Relaxed surfaces of KPaO3 (R-3c)

Miller indices refer to the conventional cell with roughly a = 6.1 Å, c = 15.0 Å. A slab's termination, or an adsorbate's site, needn't be the most stable one. Unless it was free, the lattice is the bulk crystal's, which may come from another functional.

A (01-12) slab (6 K, 18 O and 6 Pa atoms), relaxed in r2SCAN:
30
Lattice="6.1497 0 0 0 6.1523 0 0 0 28.6082" pbc="T T F"
O 3.08 3.407 8.021
K 3.087 6.076 7.988
O 1.548 1.363 9.735
O 4.63 1.374 9.73
Pa 3.082 3.046 9.916
Pa 0.008 6.125 10.062
O 1.503 4.657 10.209
O 4.65 4.668 10.203
O 3.086 2.813 12.095
K 0.001 3.092 12.132
K 3.078 6.127 12.128
O 0.004 0.316 12.183
O 1.54 4.599 14.104
O 4.604 4.614 14.109
Pa 0.005 0 14.304
Pa 3.08 3.076 14.304
O 1.556 1.538 14.499
O 4.62 1.553 14.504
O 0.007 5.836 16.426
K 3.082 0.025 16.48
K 0.009 3.06 16.477
O 3.074 3.339 16.513
O 1.51 1.485 18.406
O 4.657 1.495 18.399
Pa 0.002 0.027 18.547
Pa 3.078 3.107 18.693
O 1.53 4.778 18.878
O 4.612 4.789 18.873
K 3.073 0.076 20.621
O 3.08 2.745 20.587

A (01-12) slab (12 K, 36 O and 12 Pa atoms), relaxed in r2SCAN:
60
Lattice="6.1523 0 0 0 12.2993 0 0 0 28.6082" pbc="T T F"
K 0.007 9.415 7.909
K 3.06 12.131 7.935
O 3.052 9.512 7.963
O 0.03 12.039 8
O 4.729 7.588 9.712
O 1.645 1.619 9.82
O 4.483 1.599 9.78
O 1.412 7.602 9.752
Pa 0 0.014 9.939
Pa 3.077 9.194 9.895
Pa 6.151 6.126 10.01
Pa 3.077 3.081 10.065
O 4.62 4.598 10.15
O 1.546 4.611 10.176
O 4.621 10.744 10.158
O 1.544 10.758 10.189
O 6.131 0.276 12.15
O 6.125 6.339 12.122
O 3.095 8.912 12.09
K 0.001 9.266 12.069
K 3.08 12.253 12.093
O 3.099 2.885 12.18
K 0.003 3.063 12.184
K 3.08 6.128 12.155
O 1.547 10.748 14.089
O 4.619 10.734 14.114
O 1.543 4.622 14.153
O 4.623 4.61 14.185
Pa 3.076 9.213 14.234
Pa 0 6.142 14.304
Pa 0 12.292 14.304
Pa 3.077 3.071 14.375
O 1.53 7.674 14.423
O 1.533 1.549 14.494
O 4.606 1.535 14.519
O 4.61 7.661 14.455
K 6.149 9.221 16.424
O 3.053 9.399 16.428
K 3.072 0.031 16.515
K 6.152 3.018 16.539
O 3.058 3.372 16.518
O 0.027 5.945 16.486
K 3.072 6.155 16.453
O 0.021 12.008 16.458
O 1.531 1.539 18.45
O 4.608 1.526 18.419
O 4.606 7.672 18.432
O 1.532 7.685 18.458
Pa 3.076 9.203 18.543
Pa 0.001 6.158 18.598
Pa 3.076 3.09 18.713
Pa 0 12.27 18.669
O 1.669 10.685 18.829
O 4.507 10.665 18.788
O 1.423 4.696 18.896
O 4.74 4.681 18.856
O 6.122 0.245 20.608
O 3.1 2.772 20.645
K 3.093 0.153 20.673
K 6.145 2.869 20.699
